Relaxed structures from a DFT study of cyclo[CH(O)CH2CH2CHCHCH2CH2CH] adsorbed on Ir(211)

They can include metastable forms and reference structures, such as a clean host or a free molecule. Learned potentials proposed many of the starting structures, and made any amorphous part.

A slab (C8H12Ir72O), relaxed in rev-vdW-DF2 with the first 36 atoms held:
93
Lattice="10.5678 0 0 -2.1136 10.3543 0 0 0 25" pbc="T T F"
Ir 9.511 0.863 6
Ir 7.397 2.589 6
Ir 5.284 4.314 6
Ir 3.17 6.04 6
Ir 1.057 7.766 6
Ir -1.057 9.492 6
Ir 3.523 0 6.788
Ir 1.409 1.726 6.788
Ir -0.705 3.451 6.788
Ir 7.75 5.177 6.788
Ir 5.636 6.903 6.788
Ir 3.523 8.629 6.788
Ir 5.988 0.863 7.575
Ir 3.875 2.589 7.575
Ir 1.761 4.314 7.575
Ir -0.352 6.04 7.575
Ir 8.102 7.766 7.575
Ir 5.988 9.492 7.575
Ir 0 0 8.363
Ir 8.454 1.726 8.363
Ir 6.341 3.451 8.363
Ir 4.227 5.177 8.363
Ir 2.114 6.903 8.363
Ir 0 8.629 8.363
Ir 2.466 0.863 9.151
Ir 0.352 2.589 9.151
Ir 8.806 4.314 9.151
Ir 6.693 6.04 9.151
Ir 4.579 7.766 9.151
Ir 2.466 9.492 9.151
Ir 7.045 0 9.938
Ir 4.932 1.726 9.938
Ir 2.818 3.451 9.938
Ir 0.705 5.177 9.938
Ir -1.409 6.903 9.938
Ir 7.045 8.629 9.938
Ir 9.492 0.842 10.713
Ir 7.376 2.568 10.719
Ir 5.269 4.297 10.716
Ir 3.156 6.022 10.718
Ir 1.045 7.745 10.711
Ir -1.073 9.472 10.714
Ir 7.735 5.158 11.45
Ir 1.394 1.709 11.45
Ir 9.834 3.423 11.463
Ir 5.62 6.888 11.457
Ir 3.51 8.602 11.463
Ir 1.392 10.33 11.454
Ir 6.009 0.858 12.286
Ir 3.891 2.594 12.251
Ir 1.759 4.327 12.252
Ir -0.349 6.058 12.264
Ir 8.104 7.783 12.273
Ir 5.997 9.495 12.318
Ir 0 0.014 13.092
Ir 8.443 1.718 13.135
Ir 6.345 3.454 13.145
Ir 4.229 5.187 13.149
Ir 2.095 6.903 13.146
Ir 0.006 8.63 13.126
Ir 2.442 0.857 13.768
Ir 0.344 2.574 13.775
Ir 8.8 4.304 13.787
Ir 6.691 5.999 13.756
Ir 4.537 7.752 13.761
Ir 2.454 9.493 13.777
Ir 4.835 1.694 14.498
Ir 2.754 3.382 14.497
Ir 0.657 5.093 14.502
Ir 9.074 6.824 14.553
Ir 7.021 8.558 14.604
Ir 4.874 10.328 14.592
H -1.338 9.699 15.542
H 5.012 7.569 16.044
C 8.46 9.162 16.119
C 5.99 7.988 16.398
H 6.568 5.937 16.496
C -1.571 7.806 16.455
O 4.973 10.23 16.512
H 9.821 0.732 16.607
H -0.496 7.828 16.723
C 6.69 6.838 17.128
C 7.952 10.161 17.155
C 5.604 9.188 17.259
C 8.188 6.994 17.458
H 8.631 5.992 17.574
H 0.362 0.062 17.802
H 4.842 8.846 17.993
C 6.774 9.779 18.043
H 6.139 6.621 18.065
H 8.309 7.486 18.442
H 8.526 0.317 18.58
H 7.066 9.048 18.813

A slab (C8H12Ir72O), relaxed in rev-vdW-DF2 with the first 36 atoms held:
93
Lattice="10.5678 0 0 -2.1136 10.3543 0 0 0 25" pbc="T T F"
Ir 9.511 0.863 6
Ir 7.397 2.589 6
Ir 5.284 4.314 6
Ir 3.17 6.04 6
Ir 1.057 7.766 6
Ir -1.057 9.492 6
Ir 3.523 0 6.788
Ir 1.409 1.726 6.788
Ir -0.705 3.451 6.788
Ir 7.75 5.177 6.788
Ir 5.636 6.903 6.788
Ir 3.523 8.629 6.788
Ir 5.988 0.863 7.575
Ir 3.875 2.589 7.575
Ir 1.761 4.314 7.575
Ir -0.352 6.04 7.575
Ir 8.102 7.766 7.575
Ir 5.988 9.492 7.575
Ir 0 0 8.363
Ir 8.454 1.726 8.363
Ir 6.341 3.451 8.363
Ir 4.227 5.177 8.363
Ir 2.114 6.903 8.363
Ir 0 8.629 8.363
Ir 2.466 0.863 9.151
Ir 0.352 2.589 9.151
Ir 8.806 4.314 9.151
Ir 6.693 6.04 9.151
Ir 4.579 7.766 9.151
Ir 2.466 9.492 9.151
Ir 7.045 0 9.938
Ir 4.932 1.726 9.938
Ir 2.818 3.451 9.938
Ir 0.705 5.177 9.938
Ir -1.409 6.903 9.938
Ir 7.045 8.629 9.938
Ir 9.495 0.834 10.709
Ir 7.375 2.565 10.712
Ir 5.265 4.301 10.708
Ir 3.151 6.022 10.717
Ir 1.041 7.747 10.719
Ir -1.069 9.47 10.716
Ir 7.737 5.158 11.448
Ir 1.397 1.704 11.452
Ir 9.842 3.418 11.456
Ir 5.616 6.883 11.453
Ir 3.505 8.611 11.457
Ir 1.397 10.337 11.456
Ir 5.983 0.89 12.342
Ir 3.892 2.581 12.28
Ir 1.793 4.308 12.287
Ir -0.329 6.044 12.254
Ir 8.103 7.776 12.252
Ir 5.975 9.514 12.286
Ir 10.554 0.001 13.138
Ir 8.454 1.728 13.103
Ir 6.339 3.478 13.07
Ir 4.235 5.191 13.134
Ir 2.119 6.91 13.141
Ir 0.007 8.633 13.159
Ir 2.418 0.834 13.737
Ir 0.325 2.571 13.768
Ir 8.795 4.315 13.766
Ir 6.695 6.022 13.772
Ir 4.582 7.747 13.777
Ir 2.46 9.478 13.774
Ir 2.72 3.415 14.545
Ir 0.629 5.104 14.498
Ir 9.113 6.831 14.497
Ir 7.026 8.532 14.492
Ir 4.876 10.254 14.575
Ir 4.938 1.716 14.717
H 7.321 2.684 15.502
H 6.028 4.528 16.04
C 6.445 2.433 16.124
H 3.002 0.612 16.23
H 2.569 2.862 16.31
O 7.374 0.19 16.443
C 3.732 2.615 16.381
C 3.893 1.18 16.544
C 5.941 3.713 16.781
C 6.924 1.373 17.103
H 3.996 4.613 17.125
C 4.475 3.629 17.23
H 2.65 9.765 17.285
H 7.819 1.794 17.614
H 6.598 3.992 17.628
C 4.603 0.439 17.652
C 5.923 0.988 18.189
H 4.382 3.344 18.293
H 3.889 0.344 18.494
H 6.39 0.224 18.832
H 5.761 1.871 18.826

A slab (C8H12Ir72O), relaxed in rev-vdW-DF2 with the first 36 atoms held:
93
Lattice="10.5678 0 0 -2.1136 10.3543 0 0 0 25" pbc="T T F"
Ir 9.511 0.863 6
Ir 7.397 2.589 6
Ir 5.284 4.314 6
Ir 3.17 6.04 6
Ir 1.057 7.766 6
Ir -1.057 9.492 6
Ir 3.523 0 6.788
Ir 1.409 1.726 6.788
Ir -0.705 3.451 6.788
Ir 7.75 5.177 6.788
Ir 5.636 6.903 6.788
Ir 3.523 8.629 6.788
Ir 5.988 0.863 7.575
Ir 3.875 2.589 7.575
Ir 1.761 4.314 7.575
Ir -0.352 6.04 7.575
Ir 8.102 7.766 7.575
Ir 5.988 9.492 7.575
Ir 0 0 8.363
Ir 8.454 1.726 8.363
Ir 6.341 3.451 8.363
Ir 4.227 5.177 8.363
Ir 2.114 6.903 8.363
Ir 0 8.629 8.363
Ir 2.466 0.863 9.151
Ir 0.352 2.589 9.151
Ir 8.806 4.314 9.151
Ir 6.693 6.04 9.151
Ir 4.579 7.766 9.151
Ir 2.466 9.492 9.151
Ir 7.045 0 9.938
Ir 4.932 1.726 9.938
Ir 2.818 3.451 9.938
Ir 0.705 5.177 9.938
Ir -1.409 6.903 9.938
Ir 7.045 8.629 9.938
Ir 9.498 0.844 10.718
Ir 7.383 2.562 10.716
Ir 5.264 4.293 10.715
Ir 3.156 6.024 10.715
Ir 1.042 7.749 10.716
Ir -1.07 9.473 10.718
Ir 5.626 6.885 11.449
Ir 1.395 10.336 11.448
Ir 1.39 1.71 11.463
Ir 9.857 3.415 11.486
Ir 7.729 5.147 11.46
Ir 3.502 8.607 11.459
Ir -0.345 6.047 12.248
Ir 5.976 0.887 12.29
Ir 3.874 2.6 12.306
Ir 1.778 4.328 12.28
Ir 8.117 7.769 12.253
Ir 5.987 9.504 12.253
Ir 8.441 1.725 13.134
Ir 6.339 3.452 13.126
Ir 4.227 5.194 13.095
Ir 2.11 6.906 13.137
Ir 0.008 8.62 13.146
Ir -2.104 10.351 13.143
Ir 2.479 0.81 13.756
Ir 0.317 2.587 13.79
Ir 8.787 4.32 13.776
Ir 6.681 6.035 13.776
Ir 4.582 7.741 13.778
Ir 2.466 9.485 13.781
Ir 9.1 6.847 14.5
Ir 6.991 8.557 14.499
Ir 4.91 10.254 14.498
Ir 4.881 1.662 14.59
Ir 2.756 3.394 14.591
Ir 0.633 5.144 14.572
H 0.449 2.345 15.735
H 4.769 4.519 15.803
C 1.37 2.928 16.158
H 3.175 6.159 16.225
C 3.844 4.141 16.273
O 5.009 1.992 16.481
C 0.835 4.289 16.511
H 2.127 0.985 16.64
H -0.204 4.247 16.889
C 3.156 5.325 16.948
C 1.907 1.921 17.182
C 4.268 2.998 17.186
C 1.709 5.133 17.431
H 1.242 6.124 17.558
H 3.778 5.652 17.805
H 1.091 1.681 17.892
H 4.99 3.413 17.923
C 3.139 2.349 17.989
H 1.691 4.669 18.435
H 3.55 1.465 18.502
H 2.851 3.059 18.779

A slab (C8H12Ir72O), relaxed in rev-vdW-DF2 with the first 36 atoms held:
93
Lattice="10.5678 0 0 -2.1136 10.3543 0 0 0 25" pbc="T T F"
Ir 9.511 0.863 6
Ir 7.397 2.589 6
Ir 5.284 4.314 6
Ir 3.17 6.04 6
Ir 1.057 7.766 6
Ir -1.057 9.492 6
Ir 3.523 0 6.788
Ir 1.409 1.726 6.788
Ir -0.705 3.451 6.788
Ir 7.75 5.177 6.788
Ir 5.636 6.903 6.788
Ir 3.523 8.629 6.788
Ir 5.988 0.863 7.575
Ir 3.875 2.589 7.575
Ir 1.761 4.314 7.575
Ir -0.352 6.04 7.575
Ir 8.102 7.766 7.575
Ir 5.988 9.492 7.575
Ir 0 0 8.363
Ir 8.454 1.726 8.363
Ir 6.341 3.451 8.363
Ir 4.227 5.177 8.363
Ir 2.114 6.903 8.363
Ir 0 8.629 8.363
Ir 2.466 0.863 9.151
Ir 0.352 2.589 9.151
Ir 8.806 4.314 9.151
Ir 6.693 6.04 9.151
Ir 4.579 7.766 9.151
Ir 2.466 9.492 9.151
Ir 7.045 0 9.938
Ir 4.932 1.726 9.938
Ir 2.818 3.451 9.938
Ir 0.705 5.177 9.938
Ir -1.409 6.903 9.938
Ir 7.045 8.629 9.938
Ir 9.496 0.843 10.717
Ir 7.38 2.571 10.71
Ir 5.268 4.297 10.717
Ir 3.157 6.021 10.713
Ir 1.042 7.741 10.714
Ir -1.073 9.467 10.717
Ir 1.394 1.704 11.452
Ir 9.85 3.432 11.451
Ir 7.722 5.162 11.468
Ir 5.625 6.888 11.464
Ir 3.512 8.607 11.45
Ir 1.389 10.322 11.456
Ir 6.013 0.849 12.267
Ir 3.892 2.593 12.252
Ir 1.768 4.328 12.253
Ir -0.363 6.059 12.274
Ir 8.096 7.783 12.327
Ir 6.01 9.492 12.281
Ir 8.471 1.739 13.122
Ir 6.348 3.442 13.139
Ir 2.112 6.905 13.146
Ir -0.005 8.62 13.135
Ir -2.109 10.35 13.099
Ir 4.236 5.184 13.151
Ir 2.462 0.852 13.774
Ir 0.358 2.571 13.773
Ir 8.818 4.292 13.768
Ir 6.695 6.007 13.765
Ir 4.526 7.751 13.764
Ir 2.449 9.47 13.767
Ir 6.955 0.016 14.542
Ir 4.865 1.648 14.493
Ir 2.773 3.371 14.497
Ir 0.694 5.082 14.489
Ir -1.387 6.851 14.564
Ir 6.994 8.542 14.707
H 10.032 0.492 15.743
H 6.556 6.143 15.966
H 7.771 0.57 16.13
C 6.121 9.848 16.316
C 7.565 9.948 16.266
C 6.73 7.179 16.373
O 9.133 6.704 16.494
H 4.596 7.273 16.494
H -1.032 9.453 16.818
C 5.458 7.567 17.122
C 7.976 7.035 17.246
C 8.557 9.528 17.322
C 5.37 9.077 17.389
H 4.317 9.392 17.395
H 7.794 6.177 17.933
H 0.203 0.02 18.031
H 5.371 6.99 18.063
C 8.298 8.251 18.117
H 5.78 9.343 18.378
H -1.365 8.008 18.698
H 7.488 8.382 18.848

A slab (C8H12Ir72O), relaxed in rev-vdW-DF2 with the first 36 atoms held:
93
Lattice="10.5678 0 0 -2.1136 10.3543 0 0 0 25" pbc="T T F"
Ir 9.511 0.863 6
Ir 7.397 2.589 6
Ir 5.284 4.314 6
Ir 3.17 6.04 6
Ir 1.057 7.766 6
Ir -1.057 9.492 6
Ir 3.523 0 6.788
Ir 1.409 1.726 6.788
Ir -0.705 3.451 6.788
Ir 7.75 5.177 6.788
Ir 5.636 6.903 6.788
Ir 3.523 8.629 6.788
Ir 5.988 0.863 7.575
Ir 3.875 2.589 7.575
Ir 1.761 4.314 7.575
Ir -0.352 6.04 7.575
Ir 8.102 7.766 7.575
Ir 5.988 9.492 7.575
Ir 0 0 8.363
Ir 8.454 1.726 8.363
Ir 6.341 3.451 8.363
Ir 4.227 5.177 8.363
Ir 2.114 6.903 8.363
Ir 0 8.629 8.363
Ir 2.466 0.863 9.151
Ir 0.352 2.589 9.151
Ir 8.806 4.314 9.151
Ir 6.693 6.04 9.151
Ir 4.579 7.766 9.151
Ir 2.466 9.492 9.151
Ir 7.045 0 9.938
Ir 4.932 1.726 9.938
Ir 2.818 3.451 9.938
Ir 0.705 5.177 9.938
Ir -1.409 6.903 9.938
Ir 7.045 8.629 9.938
Ir 9.493 0.844 10.713
Ir 7.376 2.567 10.713
Ir 5.269 4.297 10.717
Ir 3.156 6.02 10.716
Ir 1.045 7.741 10.708
Ir -1.074 9.468 10.714
Ir 1.398 1.71 11.449
Ir 9.842 3.425 11.457
Ir 7.732 5.159 11.456
Ir 5.619 6.889 11.461
Ir 3.512 8.607 11.456
Ir 1.387 10.324 11.453
Ir 6.014 0.857 12.275
Ir 3.893 2.598 12.252
Ir 1.769 4.319 12.258
Ir -0.339 6.051 12.258
Ir 8.092 7.797 12.311
Ir 6.012 9.485 12.305
Ir 0.003 0.019 13.09
Ir 8.456 1.726 13.113
Ir 6.346 3.454 13.131
Ir 2.103 6.901 13.148
Ir 0.002 8.621 13.102
Ir 4.232 5.183 13.162
Ir 2.45 0.856 13.767
Ir 0.357 2.569 13.778
Ir 8.812 4.286 13.778
Ir 6.676 6.02 13.761
Ir 4.538 7.738 13.757
Ir 2.449 9.466 13.766
Ir 4.855 1.64 14.495
Ir 2.777 3.37 14.501
Ir 0.664 5.09 14.498
Ir 9.088 6.759 14.53
Ir 6.883 0.01 14.57
Ir 7.145 8.554 14.74
H -1.036 9.478 15.569
O 6.151 10.045 15.984
H 5.285 7.372 16.215
C -1.776 8.943 16.182
C -1.277 7.568 16.467
C 6.266 7.776 16.532
H 6.834 5.745 16.678
H -0.191 7.542 16.674
H -0.083 0.54 16.914
C 6.04 9.144 17.154
C 6.997 6.664 17.27
C 8.422 9.878 17.335
C 8.511 6.805 17.528
H 5.035 9.264 17.597
H 8.94 5.798 17.656
H -1.289 9.873 18.036
C 7.123 9.611 18.106
H 6.488 6.487 18.24
H 8.684 7.329 18.488
H 8.912 0.186 18.599
H 7.243 8.855 18.898
